Relaxed surfaces of CO2 (I-42d)

Miller indices refer to the conventional cell with roughly a = 3.8 Å, c = 6.2 Å. A slab's termination, or an adsorbate's site, needn't be the most stable one. Unless it was free, the lattice is the bulk crystal's, which may come from another functional.

A (101) slab (10 C and 20 O atoms), relaxed in r2SCAN with the first 14 atoms held:
30
Lattice="3.9096 0 0 -1.9548 3.5534 0 0 0 28.2582" pbc="T T F"
O 0.977 0.231 10.861
C 0 2.805 10.999
O -0.654 1.648 11.407
C 0 0.491 11.815
O 0.977 3.065 11.954
O 0.654 0.573 13.04
O 2.932 1.634 14.126
C 0 0.655 14.264
O 1.301 3.051 14.672
C 1.955 1.894 15.08
O 0.977 0.914 15.218
O 2.609 1.975 16.305
O 0.977 3.037 17.391
C 1.955 2.057 17.529
O 2.516 1.285 6.545
O 0.947 2.377 7.594
C 1.958 1.39 7.689
O 1.271 0.223 8.162
C -0.032 2.633 8.542
O 2.92 1.658 8.723
O 0.653 2.723 9.794
O 1.298 0.901 17.96
C 0 3.295 18.321
O -0.976 2.317 18.486
O 0.629 3.368 19.594
C -0.154 3.504 20.68
O 1.457 1.253 20.893
O 0.245 2.881 21.795
C 0.646 1.588 21.933
O 0.305 0.914 22.843
